Relaxed structures: amorphous SiO2/HfO2 with an oxide layer of 75% Ba and 25% Ac

Each slab has the added oxide between SiO2 below and HfO2 above. Learned potentials melted, quenched and relaxed it. DFT then relaxed only its middle, for up to 12 steps.

A slab (Ac2Ba6Hf24O105Si24), relaxed in r2SCAN:
161
Lattice="10.5 0 0 0 10.5 0 0 0 30" pbc="T T F"
O 10.183 8.895 5.32
O 0.717 1.18 5.543
O 9.416 6.224 5.591
O 10.373 3.712 5.669
O 7.665 4.291 5.941
O 4.187 0.811 6.038
Si 0.645 10.102 6.015
O 5.076 3.48 6.083
Si 9.2 7.764 6.086
O 7.568 8.087 6.14
O 2.51 2.918 6.22
Si 9.216 4.729 6.245
O 2.205 9.547 6.171
Si 0.905 2.618 6.346
O 4.89 8.663 6.493
Si 3.995 2.358 6.612
Si 6.223 4.49 6.689
O 5.842 6.102 6.65
Si 3.746 9.859 6.711
Si 6.169 7.696 6.949
O 10.27 10.38 7.348
O 9.73 7.758 7.621
O 9.373 4.705 7.875
O 0.59 2.769 7.966
O 4.166 2.169 8.232
O 6.368 3.982 8.216
O 3.679 10.112 8.332
Si 9.988 9.17 8.362
O 6.127 0.39 8.513
O 6.428 7.874 8.572
Si 10.389 3.931 8.887
Si 4.596 0.791 8.994
O 0.977 9.071 8.982
O 8.571 9.499 9.039
Si 7.234 10.256 9.529
O 0.946 4.911 9.602
Si 6.378 4.551 9.733
O 7.165 5.916 9.932
O 9.577 3.137 10.028
Si 6.692 7.587 10.216
O 7.863 1.034 10.294
O 4.931 4.64 10.486
O 6.451 9.265 10.495
O 4.272 0.888 10.554
Si 1.064 8.814 10.639
O 7.082 3.452 10.747
Si 8.348 2.443 10.772
O 0.765 7.242 10.861
Si 1.319 5.722 10.984
O 2.901 5.977 11.093
O 5.337 7.174 11.115
O 8.158 7.658 11.156
O 2.507 9.351 11.227
Si 4.452 5.888 11.498
O 10.251 9.455 11.45
Si 3.562 0.002 11.777
O 0.668 4.947 12.226
Si 8.929 8.686 12.176
O 8.846 2.337 12.299
O 2.775 1.109 12.596
O 4.945 10.073 12.578
Ba 4.804 2.87 12.711
Ba 8.65 5.488 12.706
O 7.807 9.774 12.672
O 4.597 5.432 13.037
Ba 0.99 2.624 13.315
Si 6.387 10.151 13.335
O 9.386 7.863 13.463
O 6.71 1.257 13.659
Si 8.189 2.056 13.798
O 7.855 3.491 14.392
O 9.364 1.262 14.566
O 6.184 9.369 14.741
O 3.099 3.229 14.753
O 3.538 9.934 15.126
Ba 0.358 9.411 15.288
Ac 3.593 5.489 15.511
Si 4.797 9.156 15.716
O 4.809 7.566 15.958
O 10.386 7.065 16.111
Ac 3.645 1.596 16.477
Ba 7.62 7.631 16.499
Ba 8.832 2.085 16.934
O 5.104 4.331 16.881
O 1.677 0.415 17.075
O 9.142 4.896 17.068
O 1.441 5.077 17.073
Si 10.482 5.835 17.087
O 5.19 9.974 17.1
O 9.008 9.738 17.213
O 3.325 3.396 18.677
O 7.169 3.42 18.716
O 10.376 6.253 18.736
Hf 5.331 4.617 18.795
O 6.992 5.989 18.824
O 6.994 8.694 18.837
O 7.063 0.732 18.93
O 3.676 0.845 18.896
O 3.629 5.943 18.855
Hf 1.748 10.312 18.938
O 10.336 0.958 18.952
O 0.034 3.671 18.991
Hf 1.869 4.694 19.147
Hf 8.692 4.701 19.171
Hf 8.792 9.942 19.158
Hf 5.305 9.952 19.178
O 3.201 8.839 19.26
O 0.365 8.918 19.401
Hf 7.032 2.105 20.412
Hf 3.539 2.18 20.419
O 5.269 3.266 20.393
Hf 3.671 7.245 20.393
Hf 6.968 7.341 20.386
Hf 10.496 2.228 20.479
Hf 10.379 7.337 20.461
O 5.293 8.503 20.635
O 8.708 8.463 20.63
O 8.722 3.294 20.693
O 1.833 3.373 20.733
O 1.757 6.25 20.746
O 1.783 0.789 20.803
O 8.784 5.968 20.835
O 5.292 0.749 20.884
O 8.755 0.765 20.929
O 5.303 5.986 20.858
O 0.03 1.922 22.543
O 3.525 1.92 22.541
O 7.024 1.917 22.542
O 0.035 7.171 22.541
O 3.523 7.169 22.54
O 7.027 7.166 22.538
O 0.025 4.642 22.735
O 3.521 4.642 22.738
O 7.023 4.639 22.735
O 0.027 9.892 22.74
O 3.526 9.892 22.741
O 7.024 9.889 22.735
Hf 1.776 0.507 23.028
Hf 5.274 0.506 23.026
Hf 8.774 0.504 23.027
Hf 1.773 5.759 23.024
Hf 5.272 5.754 23.02
Hf 8.773 5.754 23.022
Hf 0.024 3.171 24.127
Hf 3.521 3.169 24.127
Hf 7.021 3.168 24.126
Hf 0.027 8.42 24.129
Hf 3.525 8.418 24.127
Hf 7.024 8.416 24.125
O 1.774 1.877 24.5
O 5.272 1.872 24.5
O 8.77 1.873 24.498
O 5.273 4.314 24.548
O 8.773 4.315 24.549
O 1.774 7.125 24.5
O 5.276 7.121 24.493
O 8.775 7.123 24.494
O 1.77 4.32 24.553
O 1.776 9.568 24.557
O 5.276 9.562 24.552
O 8.773 9.564 24.552

A slab (Ac2Ba6Hf24O105Si24), relaxed in r2SCAN:
161
Lattice="10.5 0 0 0 10.5 0 0 0 30" pbc="T T F"
O 1.71 0.561 5.372
O 2.025 3.406 5.499
O 8.828 3.955 5.81
O 2.77 6.049 5.762
O 9.518 6.581 5.752
O 10.242 9.147 5.846
O 4.935 7.755 5.875
O 2.35 8.626 5.88
Si 1.447 2 6.093
O 10.325 1.927 6.215
Si 1.227 9.735 6.215
O 7.623 1.511 6.32
Si 3.375 7.465 6.33
O 7.717 8.217 6.426
Si 2.111 4.739 6.476
Si 9.323 7.994 6.534
Si 8.882 2.516 6.587
Si 9.522 5.212 6.594
Si 6.15 8.318 6.846
O 5.924 9.937 6.939
O 0.576 4.932 6.974
Si 6.875 0.625 7.487
O 2.175 1.933 7.55
O 3.033 4.495 7.771
O 1.116 10.161 7.805
O 8.635 5.38 7.962
O 3.365 7.484 7.955
O 9.944 7.774 8.04
O 8.842 2.826 8.185
O 5.944 7.46 8.226
O 8.086 10.448 8.332
O 5.98 1.523 8.479
Si 1.67 0.915 8.702
Si 8.258 4.146 8.937
Si 4.543 7.228 9.045
O 6.67 3.954 9.16
Si 3.418 4.474 9.3
O 0.606 1.808 9.53
O 4.186 3.098 9.547
Si 5.733 2.652 9.588
O 4.465 5.692 9.587
Si 10.098 7.943 9.618
O 2.754 0.371 9.773
O 0.998 7.19 9.94
O 10.04 9.548 9.865
Si 8.598 10.325 9.901
O 2.061 4.693 10.159
O 8.927 4.367 10.374
O 4.412 8.067 10.429
O 8.95 7.333 10.566
O 7.512 9.482 10.742
O 8.997 1.137 10.809
Si 1.457 6.002 10.905
Si 0.029 1.657 11.033
O 6.009 2.115 11.084
Si 2.591 0.224 11.386
Si 8.201 8.302 11.737
O 1.139 0.792 11.843
O 2.678 6.57 11.806
Si 3.563 7.949 11.834
Si 9.576 4.366 11.87
O 0.304 5.487 11.915
O 2.54 9.187 11.867
O 10.417 2.965 11.974
Ba 6.15 5.248 12.118
O 3.826 0.881 12.166
O 4.173 3.518 12.308
Si 4.923 2.117 12.402
O 7.161 7.393 12.485
O 9.209 9.01 12.749
O 8.542 4.571 13.028
O 4.422 7.855 13.171
O 5.743 1.819 13.743
Ac 2.46 4.519 13.856
Ba 7.879 0.304 14.082
O 4.876 5.487 14.332
Ba 9.152 6.87 14.571
Si 4.343 6.987 14.636
O 2.27 2.55 14.878
Ba 3.067 0.299 15.1
O 2.846 6.926 15.151
O 0.643 5.182 15.302
O 5.285 7.803 15.623
O 7.877 9.02 15.795
Ba 10.409 2.861 15.911
Ba 6.174 3.602 16.086
O 8.048 5.506 16.392
O 8.225 1.529 16.477
O 1.172 0.463 16.735
Hf 6.332 8.874 16.836
O 5.087 0.004 16.851
Ac 1.605 5.974 17.325
O 3.833 4.663 17.567
O 10.067 4.623 18.109
Hf 8.483 5.811 18.238
O 9.962 7.317 18.196
O 3.483 7.315 18.338
O 6.486 7.388 18.302
Hf 8.354 1.058 18.375
O 10.154 2.136 18.441
O 6.481 2.152 18.415
O 3.159 1.64 18.547
O 6.615 4.796 18.454
Hf 1.152 0.724 18.598
Hf 4.992 0.776 18.729
Hf 4.899 5.829 18.708
O 6.973 9.999 18.716
O 9.754 10.168 19.053
O 1.666 9.479 19.405
O 1.624 4.424 19.657
Hf 10.258 8.371 19.828
Hf 10.262 3.561 19.878
O 4.697 9.645 19.851
Hf 3.123 3.187 19.974
Hf 6.7 3.445 20.022
Hf 3.116 8.29 19.993
Hf 6.53 8.482 20.025
O 8.472 4.591 20.1
O 4.751 4.467 20.183
O 8.278 2.003 20.335
O 8.361 7.591 20.365
O 1.373 1.988 20.455
O 4.962 1.95 20.483
O 1.385 7.221 20.469
O 4.979 7.165 20.482
O 3.141 3.172 22.098
O 6.642 3.179 22.104
O 10.135 3.176 22.093
O 3.15 8.421 22.094
O 6.657 8.427 22.098
O 10.14 8.422 22.089
O 3.148 0.645 22.286
O 6.646 0.649 22.293
O 10.143 0.648 22.283
O 3.146 5.893 22.294
O 6.645 5.9 22.301
O 10.145 5.894 22.29
Hf 1.394 1.761 22.572
Hf 4.897 1.764 22.584
Hf 8.394 1.768 22.578
Hf 1.395 7.007 22.576
Hf 4.897 7.012 22.583
Hf 8.399 7.015 22.58
Hf 3.142 4.422 23.686
Hf 6.643 4.429 23.69
Hf 10.142 4.423 23.682
Hf 3.148 9.674 23.676
Hf 6.652 9.677 23.682
Hf 10.146 9.676 23.672
O 1.387 3.127 24.047
O 1.396 8.379 24.042
O 1.397 0.321 24.097
O 4.896 0.321 24.106
O 8.399 0.327 24.104
O 4.889 3.13 24.06
O 8.395 3.134 24.056
O 1.393 5.57 24.11
O 4.891 5.573 24.114
O 8.396 5.577 24.111
O 4.902 8.38 24.053
O 8.406 8.383 24.055

A slab (Ac2Ba6Hf24O105Si24), relaxed in r2SCAN:
161
Lattice="10.5 0 0 0 10.5 0 0 0 30" pbc="T T F"
O 8.546 9.016 5.392
O 9.991 1.163 5.589
O 8.214 6.169 5.621
O 1.482 3.083 6.017
O 9.409 3.753 6.034
Si 9.007 10.452 6.143
O 6.736 4.058 6.217
Si 7.879 7.685 6.155
O 2.165 5.665 6.301
O 6.249 7.796 6.31
O 7.59 0.715 6.36
Si 10.462 2.546 6.378
Si 8.198 4.75 6.464
O 4.088 3.887 6.638
O 3.49 7.952 6.604
Si 2.477 4.132 6.785
O 5.176 10.099 6.826
Si 4.969 8.501 7.048
Si 2.273 7.023 7.199
O 0.841 7.789 7.248
Si 5.566 3.624 7.266
Si 6.334 0.602 7.378
O 9.816 9.944 7.468
O 5.664 2.043 7.578
O 8.616 7.689 7.593
O 10.492 2.224 7.96
Si 10.016 8.405 7.969
O 8.33 4.993 8.081
O 2.137 4.033 8.37
O 4.992 8.235 8.637
O 6.987 0.029 8.743
O 5.89 4.426 8.665
O 2.608 6.528 8.724
Si 7.31 4.896 9.345
Si 10.372 1.585 9.43
Si 2.383 5.173 9.495
O 10.367 8.424 9.544
O 2.495 8.912 9.523
O 0.859 0.353 9.645
O 4.499 0.011 9.806
Si 4.088 8.958 9.796
O 8.871 1.274 9.921
Si 7.463 0.542 10.173
Si 1.076 9.343 10.191
O 7.116 6.186 10.349
O 8.007 3.825 10.419
O 1.041 5.251 10.432
O 0.393 2.669 10.499
O 3.582 4.939 10.535
O 3.865 2.401 10.609
O 6.334 1.424 10.924
Si 4.709 1.068 11.031
O 7.702 9.702 11.037
O 4.386 8.224 11.193
Si 0.756 3.944 11.351
Si 3.649 3.679 11.578
O 1.057 9.248 11.775
Si 8.458 3.797 11.987
Si 7.12 6.386 11.976
O 2.08 3.61 12.229
O 9.989 4.323 12.267
O 4.161 0.484 12.384
O 8.095 7.632 12.452
Si 7.548 9.187 12.537
O 4.673 3.799 12.735
O 7.605 4.995 12.693
O 5.68 6.625 12.67
Si 4.836 8.061 12.734
O 8.378 2.392 12.789
O 6.048 9.108 13.128
Ba 1.048 7.249 13.267
Ba 1.987 0.599 13.36
O 8.349 10.248 13.51
O 3.651 8.018 13.781
Si 7.989 1.324 13.975
O 6.425 1.514 14.274
Ba 5.732 4.428 14.68
O 1.272 9.086 14.998
O 9.521 6.54 15.253
O 8.768 1.493 15.367
O 3.674 0.655 15.616
Hf 5.582 0.864 15.959
Ba 9.518 9.224 16.047
O 3.646 3.925 16.137
O 0.122 3.453 16.18
Ac 3.26 8.717 16.204
O 4.898 6.568 16.267
Hf 0.054 5.421 16.367
O 1.801 6.301 16.472
O 6.204 9.733 16.854
Ac 2.294 2.199 17.188
O 5.884 2.31 17.18
Hf 3.598 5.508 17.236
O 0.271 0.759 17.28
Hf 9.429 2.18 17.263
Ba 6.977 6.075 17.816
O 8.076 3.66 18.24
O 9.992 5.707 18.235
O 8.147 0.811 18.298
O 8.405 8.104 18.312
O 3.248 0.408 18.42
O 2.974 7.388 18.486
O 2.279 4.458 18.65
Hf 7.046 9.529 18.783
O 4.784 5.271 18.943
Hf 6.786 2.232 19.058
O 10.4 2.804 19.053
Hf 1.255 6.327 19.21
O 5.718 8.098 19.315
O 0.442 8.132 19.52
O 5.934 0.418 19.741
O 4.997 2.706 19.859
Ba 0.152 0.352 20.017
Hf 9.285 4.166 20.039
Hf 4.005 0.793 20.147
Hf 4.025 7.711 20.147
Hf 3.642 4.132 20.166
Hf 9.158 7.515 20.174
O 7.986 5.852 20.463
O 2.642 2.318 20.637
O 8.172 9.257 20.612
O 7.989 2.645 20.661
O 0.088 5.709 20.657
O 2.836 6.024 20.701
O 3.116 9.413 20.661
O 4.036 0.637 22.303
O 9.288 0.639 22.312
O 4.035 4.141 22.305
O 9.285 4.142 22.312
O 4.037 7.639 22.303
O 9.287 7.638 22.31
O 1.508 0.644 22.503
O 6.76 0.646 22.502
O 1.507 4.144 22.5
O 6.759 4.145 22.503
O 1.509 7.643 22.502
O 6.761 7.645 22.504
Hf 2.622 2.395 22.787
Hf 7.874 2.395 22.794
Hf 2.623 5.894 22.788
Hf 7.875 5.895 22.796
Hf 2.624 9.394 22.788
Hf 7.876 9.395 22.795
Hf 0.04 0.643 23.895
Hf 5.287 0.643 23.888
Hf 0.04 4.143 23.894
Hf 5.288 4.144 23.889
Hf 0.04 7.643 23.894
Hf 5.288 7.644 23.89
O 1.186 2.395 24.316
O 3.993 2.392 24.258
O 6.434 2.394 24.316
O 9.244 2.395 24.267
O 1.187 5.893 24.314
O 3.995 5.895 24.259
O 6.434 5.893 24.317
O 9.245 5.895 24.27
O 1.186 9.395 24.314
O 3.994 9.392 24.261
O 6.434 9.396 24.316
O 9.246 9.391 24.269

A slab (Ac2Ba6Hf24O105Si24), relaxed in r2SCAN:
161
Lattice="10.5 0 0 0 10.5 0 0 0 30" pbc="T T F"
O 1.194 2.421 5.31
O 9.444 0.815 5.669
O 3.773 2.955 5.735
O 1.853 4.984 5.692
O 1.628 7.661 5.787
O 5.391 8.342 5.944
Si 2.246 3.444 6.027
O 3.962 6.274 6.014
O 7.312 9.922 5.968
O 5.031 0.62 6.084
Si 0.433 1.247 6.131
O 1.341 10.381 6.088
O 9.752 8.802 6.258
Si 2.404 6.354 6.382
O 6.418 5.698 6.515
Si 0.856 8.887 6.526
Si 8.786 10.09 6.521
Si 4.861 2.137 6.642
Si 5.823 9.786 6.557
O 6.269 3.005 6.654
Si 5.295 6.881 6.657
Si 6.443 4.4 7.507
O 0.125 1.775 7.635
O 2.088 3.343 7.626
O 2.34 6.485 8.011
O 1.108 8.76 8.123
O 8.699 10.322 8.136
O 4.353 1.982 8.193
O 5.719 9.681 8.186
O 5.27 7.155 8.259
O 5.158 4.375 8.502
O 7.704 4.504 8.538
Si 0.986 2.712 8.615
Si 1.553 7.498 9.025
Si 5.941 8.342 9.115
O 8.786 2.256 9.23
Si 4.792 3.031 9.34
O 0.121 3.906 9.262
Si 8.861 0.664 9.504
O 0.238 6.63 9.508
O 1.554 1.965 9.926
O 6.029 2.176 9.893
Si 8.3 3.709 9.861
O 7.121 7.771 10.107
O 10.258 0.126 10.207
O 4.712 8.713 10.151
Si 0.077 5.195 10.324
O 2.302 8.056 10.283
O 7.707 0.387 10.626
O 4.026 3.619 10.631
O 8.976 5.01 10.6
Si 0.955 0.931 11.012
O 3.644 6.178 11.043
O 6.124 5.403 11.073
Si 3.785 7.81 11.138
Si 6.846 1.694 11.199
O 7.798 3.041 11.332
O 2.233 0.079 11.47
Si 4.586 4.932 11.479
Si 6.662 6.893 11.523
O 0.76 5.294 11.739
Ba 9.916 8.12 11.769
O 5.392 7.65 12.222
O 0.242 1.436 12.404
O 6.077 1.351 12.52
O 3.038 8.336 12.529
O 7.873 6.898 12.56
Si 2.557 9.839 12.904
O 4.453 4.635 13.026
O 8.959 10.072 13.316
Si 10.319 0.351 13.645
Ba 8.812 4.369 13.562
O 1.034 9.678 13.55
Ac 6.341 9.733 13.71
Ba 2.502 6.102 13.802
O 3.697 10.494 13.753
Ba 4.124 2.445 14.232
O 10.423 1.093 15.039
O 0.241 5.856 14.979
O 6.819 3.695 15.071
O 5.814 0.816 15.578
O 2.055 4.03 15.632
O 6.927 8.675 15.819
Si 0.621 4.706 16.02
O 3.777 6.766 15.989
Ac 6.221 5.926 16.062
O 9.877 3.646 16.22
Hf 6.474 2.549 16.677
O 4.57 3.529 16.725
O 8.499 5.981 16.697
O 8.035 1.18 16.966
Hf 10.046 1.508 17.002
Ba 9.833 8.071 17.053
Hf 6.421 10.067 17.151
O 1.516 2.277 17.644
Hf 2.879 3.846 17.601
O 0.912 5.166 17.603
Hf 3.635 7.444 17.794
O 7.156 3.962 17.92
O 4.779 9.112 17.897
Hf 8.984 4.574 17.986
O 10.316 10.418 18.015
O 1.865 8.338 18.227
O 5.659 1.412 18.283
O 5.379 6.356 18.254
O 9.801 2.652 18.848
O 7.202 9.338 18.844
O 3.027 5.53 18.954
O 9.597 5.956 19.274
O 3.162 2.782 19.394
Hf 1.164 2.233 19.66
Hf 0.966 5.826 19.757
O 3.771 0.037 20.034
Hf 4.902 1.941 20.036
O 3.785 7.823 20.02
Hf 2.219 9.2 20.022
Hf 5.464 9.163 19.989
Hf 4.954 5.816 20.122
Ba 8.825 0.238 20.209
O 1.09 0.417 20.547
O 5.627 3.927 20.454
O 1.061 4.019 20.578
O 6.233 0.474 20.708
O 6.19 7.346 20.665
O 1.115 7.57 20.665
O 4.881 2.204 22.275
O 10.132 2.205 22.273
O 4.88 5.706 22.274
O 10.13 5.707 22.272
O 4.88 9.204 22.273
O 10.131 9.207 22.272
O 2.159 2.198 22.47
O 7.409 2.199 22.47
O 2.159 5.696 22.469
O 7.409 5.697 22.471
O 2.159 9.198 22.469
O 7.409 9.198 22.469
Hf 1.046 0.448 22.758
Hf 6.296 0.447 22.757
Hf 1.046 3.948 22.758
Hf 6.296 3.949 22.759
Hf 1.047 7.448 22.756
Hf 6.296 7.448 22.758
Hf 3.632 2.197 23.86
Hf 8.883 2.198 23.859
Hf 3.631 5.697 23.859
Hf 8.883 5.698 23.858
Hf 3.632 9.196 23.857
Hf 8.882 9.198 23.858
O 4.928 0.449 24.23
O 10.178 0.453 24.231
O 4.927 3.952 24.23
O 10.178 3.953 24.228
O 4.927 7.452 24.231
O 10.178 7.453 24.228
O 2.487 0.447 24.284
O 7.737 0.448 24.282
O 2.486 3.946 24.284
O 7.737 3.948 24.286
O 2.486 7.446 24.282
O 7.737 7.448 24.283

A slab (Ac2Ba6Hf24O105Si24), relaxed in r2SCAN:
161
Lattice="10.5 0 0 0 10.5 0 0 0 30" pbc="T T F"
O 5.556 5.339 5.405
O 2.915 6.08 5.432
O 3.831 10.454 5.445
O 4.749 7.971 5.526
O 6.627 9.704 5.549
O 1.243 9.675 5.68
Si 4.431 6.442 5.911
O 9.223 9.119 5.948
O 7.293 3.114 5.958
Si 5.069 9.499 5.985
O 1.045 4.351 6.066
O 0.517 7.113 6.064
Si 2.395 0.167 6.243
O 1.891 1.73 6.298
Si 1.555 5.878 6.322
O 9.864 2.401 6.369
Si 6.113 4.17 6.404
Si 0.204 8.68 6.456
Si 7.862 9.688 6.626
Si 0.844 2.901 6.802
Si 8.362 2.306 6.935
O 4.822 3.277 6.876
O 8.015 0.734 7.114
O 4.457 6.346 7.525
O 5.171 9.845 7.584
O 6.718 4.893 7.743
O 2.683 10.059 7.73
O 7.599 8.615 7.841
O 1.917 5.953 7.903
O 0.293 8.938 8.063
O 8.348 3.036 8.406
O 0.941 3.118 8.416
Si 4.509 2.993 8.456
Si 3.371 5.82 8.588
Si 4.021 10.445 8.565
O 3.85 1.557 8.655
Si 7.117 3.914 8.986
O 3.652 4.265 9.005
O 5.909 2.888 9.299
O 0.402 0.603 9.505
Si 7.833 8.795 9.458
Si 0.318 9.468 9.564
Si 0.77 2.189 9.727
O 4.865 6.289 9.727
O 2.555 6.449 9.941
O 9.355 8.916 10.06
O 4.189 9.945 10.098
O 7.156 10.113 10.12
O 7.308 7.441 10.179
O 7.186 4.883 10.344
Si 6.198 6.274 10.457
O 1.414 8.791 10.537
O 2.132 2.238 10.622
O 10.106 2.882 10.625
Si 1.877 7.271 11.078
Si 7.315 0.147 11.674
Si 4.477 10.284 11.671
O 8.306 1.445 11.833
O 5.779 0.77 11.914
O 0.689 6.607 11.924
Si 9.704 2.274 12.077
O 5.84 6.449 12.086
Si 2.124 1.753 12.162
O 3.074 7.342 12.217
O 3.123 0.434 12.337
O 0.533 1.352 12.493
Ba 8.867 7.03 12.495
O 4.964 8.958 12.461
O 7.826 9.536 12.705
Si 4.598 7.399 12.757
O 9.39 3.389 13.18
Ba 6.565 3.808 13.152
O 2.61 2.798 13.259
Ba 2.014 5.301 13.965
O 4.477 6.903 14.257
O 7.517 6.025 14.786
O 7.227 2.359 15.004
O 10.163 6.169 15.111
Ba 8.21 10.026 15.175
Ac 2.506 1.289 15.405
O 10.491 0.676 15.479
Ac 9.679 2.851 15.624
O 4.967 0.507 15.776
Si 8.719 6.103 15.841
O 1.591 3.496 16.082
O 4.37 3.291 16.194
Hf 5.919 1.97 16.456
O 2.74 5.981 16.608
Ba 5.133 7.244 16.59
Ba 1.18 7.942 16.671
O 8.611 7.489 16.783
O 8.621 4.799 16.92
O 2.525 10.049 17.176
O 7.755 1.13 17.339
Hf 3.024 4.215 17.403
O 2.377 2.183 18.282
O 4.784 5.345 18.337
O 5.077 1.835 18.397
O 4.855 9.362 18.511
O 10.145 9.363 18.532
Hf 3.533 0.412 18.602
O 9.885 2.465 18.59
O 10.291 6.021 18.586
Hf 8.914 7.611 18.81
Hf 8.738 0.491 18.917
Hf 8.915 4.376 18.906
O 7.629 9.101 19.056
O 1.98 4.358 19.413
O 7.682 6.148 19.359
O 7.175 3.7 19.549
O 1.929 7.693 19.695
Hf 1.045 2.394 19.804
O 2.069 0.432 20.042
Hf 5.783 5.596 19.96
Hf 5.897 2.282 20.148
Hf 5.939 9.385 20.108
O 7.269 0.777 20.198
Hf 1.043 5.95 20.15
Hf 0.875 9.338 20.182
O 4.712 0.521 20.616
O 10.09 0.607 20.553
O 10.138 4.179 20.564
O 5.209 7.5 20.552
O 9.987 7.635 20.632
O 4.798 3.967 20.682
O 6.025 2.311 22.25
O 0.775 2.311 22.252
O 0.776 5.811 22.254
O 6.026 5.813 22.252
O 0.779 9.306 22.256
O 6.027 9.309 22.252
O 3.498 2.319 22.445
O 8.748 2.31 22.444
O 3.497 5.822 22.448
O 8.749 5.814 22.448
O 3.498 9.317 22.447
O 8.75 9.311 22.447
Hf 4.614 0.567 22.733
Hf 9.864 0.562 22.734
Hf 4.613 4.07 22.733
Hf 9.864 4.062 22.734
Hf 4.616 7.568 22.736
Hf 9.867 7.563 22.739
Hf 2.028 2.317 23.836
Hf 7.276 2.31 23.834
Hf 2.028 5.818 23.84
Hf 7.279 5.812 23.837
Hf 2.031 9.315 23.84
Hf 7.279 9.311 23.837
O 0.733 0.567 24.209
O 5.981 0.565 24.208
O 0.732 4.068 24.209
O 5.982 4.066 24.208
O 0.737 7.562 24.215
O 5.987 7.563 24.21
O 3.174 0.569 24.258
O 8.424 0.561 24.258
O 3.175 4.069 24.26
O 8.423 4.06 24.257
O 3.18 7.57 24.266
O 8.428 7.563 24.265

A slab (Ac2Ba6Hf24O105Si24), relaxed in r2SCAN:
161
Lattice="10.5 0 0 0 10.5 0 0 0 30" pbc="T T F"
O 7.792 6.409 5.404
O 9.318 0.576 5.518
O 5.131 6.697 5.512
O 0.735 9.336 5.542
O 4.4 3.028 5.594
O 6.5 4.325 5.557
O 9.634 3.344 5.688
O 7.236 1.981 5.843
O 1.735 3.892 5.779
O 2.828 7.731 5.801
O 10.344 5.91 5.895
Si 6.416 5.857 5.979
Si 8.843 1.992 6.178
Si 5.953 2.95 6.159
O 9.013 8.357 6.158
Si 0.259 4.372 6.299
Si 9.833 9.723 6.254
Si 9.035 6.769 6.36
Si 2.049 9.017 6.399
Si 3.193 3.701 6.508
O 2.794 10.474 6.507
Si 3.943 6.858 6.615
O 3.531 5.275 6.989
O 3.059 2.506 7.63
O 6.294 5.914 7.608
O 9.304 1.963 7.747
O 5.747 2.725 7.748
Si 2.815 0.906 7.859
O 0.318 4.396 7.926
O 8.743 6.346 7.932
O 4.352 7.884 7.851
O 1.593 8.544 7.882
O 9.842 10.011 7.854
Si 10.226 0.905 8.581
O 1.346 0.961 8.55
O 3.918 0.04 8.745
Si 7.461 5.685 8.71
O 7.516 4.09 9.027
Si 4.244 8.967 9.066
Si 6.446 2.833 9.212
Si 0.702 5.012 9.361
Si 1.414 8.152 9.449
O 0.819 6.646 9.465
O 6.857 1.283 9.611
O 5.716 9.165 9.702
O 2.136 4.533 9.913
O 2.973 8.412 10.017
O 9.871 0.971 10.13
O 7.423 6.323 10.192
O 10.069 4.329 10.317
O 5.434 3.377 10.36
O 0.38 9.029 10.382
O 8.179 9.575 10.444
Si 6.701 10.313 10.394
Si 9.673 10.039 10.857
O 2.507 2.39 11.43
Si 2.363 3.938 11.419
Si 7.56 6.087 11.811
O 6.155 0.008 11.876
Si 5.21 3.909 11.883
Si 10.036 4.125 11.929
O 3.741 4.692 11.964
O 6.26 5.145 12.253
O 1.08 4.5 12.375
O 8.844 5.16 12.373
O 9.709 10.397 12.441
Ba 3.698 0.701 12.634
O 9.635 2.676 12.584
O 7.526 7.465 12.555
O 5.339 2.814 13.012
Si 10.034 1.251 13.411
Ac 7.334 9.523 13.793
O 1.042 1.211 13.893
Ba 4.376 6.649 13.882
O 8.911 1.085 14.582
O 5.128 0 14.69
Ba 7.331 3.394 14.65
O 6.154 7.776 14.999
O 8.916 8.261 15.887
O 4.843 5.008 15.971
O 2.912 6.842 16.022
Ba 1.655 2.274 16.083
O 7.634 5.441 16.436
Ba 0.362 6.465 16.417
Hf 7.316 7.343 16.477
Hf 5.058 0.393 16.56
O 5.957 2.095 16.586
O 10.062 3.854 16.644
Si 3.575 5.58 16.762
O 2.37 4.49 17.006
O 3.04 0.01 17.07
O 6.544 9.603 17.082
Ba 9.039 0.024 17.306
Ac 6.226 4.092 18.113
O 4.005 5.652 18.39
O 8.245 2.465 18.512
Hf 9.782 3.844 18.531
O 7.398 7.581 18.558
O 1.23 8.233 18.569
O 1.044 2.713 18.731
O 4.067 2.943 18.767
O 4.391 8.147 18.762
Hf 2.842 9.419 18.753
O 4.843 0.22 19.005
O 0.655 5.409 19.018
Hf 2.502 4.237 19.128
Hf 6.189 9.186 19.079
O 8.435 5.117 19.305
O 9.938 0.49 19.738
O 7.521 10.376 19.763
O 2.522 0.404 20.086
Hf 1.004 7.043 20.225
Hf 8.107 1.621 20.322
Hf 4.296 1.698 20.257
O 5.984 5.574 20.279
Hf 7.773 6.629 20.319
Hf 4.365 6.732 20.287
Hf 0.885 1.545 20.393
O 2.663 5.648 20.568
O 6.188 2.466 20.66
O 9.627 7.615 20.728
O 2.623 2.906 20.843
O 9.736 2.887 20.816
O 6.114 8.095 20.83
O 2.687 8.194 20.776
O 0.907 6.882 22.449
O 4.408 6.883 22.449
O 0.907 1.63 22.457
O 4.405 1.631 22.457
O 7.906 1.632 22.459
O 7.909 6.883 22.451
O 0.908 4.157 22.647
O 4.404 4.157 22.644
O 7.906 4.159 22.647
O 0.907 9.409 22.647
O 4.412 9.41 22.646
O 7.91 9.411 22.643
Hf 2.656 3.04 22.939
Hf 6.155 3.043 22.936
Hf 9.656 3.042 22.938
Hf 2.66 8.294 22.93
Hf 6.16 8.294 22.93
Hf 9.658 8.294 22.933
Hf 0.908 0.377 24.041
Hf 4.41 0.378 24.04
Hf 7.909 0.378 24.04
Hf 0.909 5.63 24.034
Hf 4.407 5.63 24.032
Hf 7.907 5.63 24.034
O 2.655 1.67 24.415
O 6.153 1.675 24.413
O 9.659 1.673 24.413
O 2.656 6.923 24.402
O 6.158 6.926 24.404
O 9.66 6.923 24.406
O 2.658 4.48 24.464
O 6.155 4.485 24.459
O 9.656 4.482 24.462
O 2.66 9.728 24.46
O 6.162 9.731 24.462
O 9.656 9.729 24.465
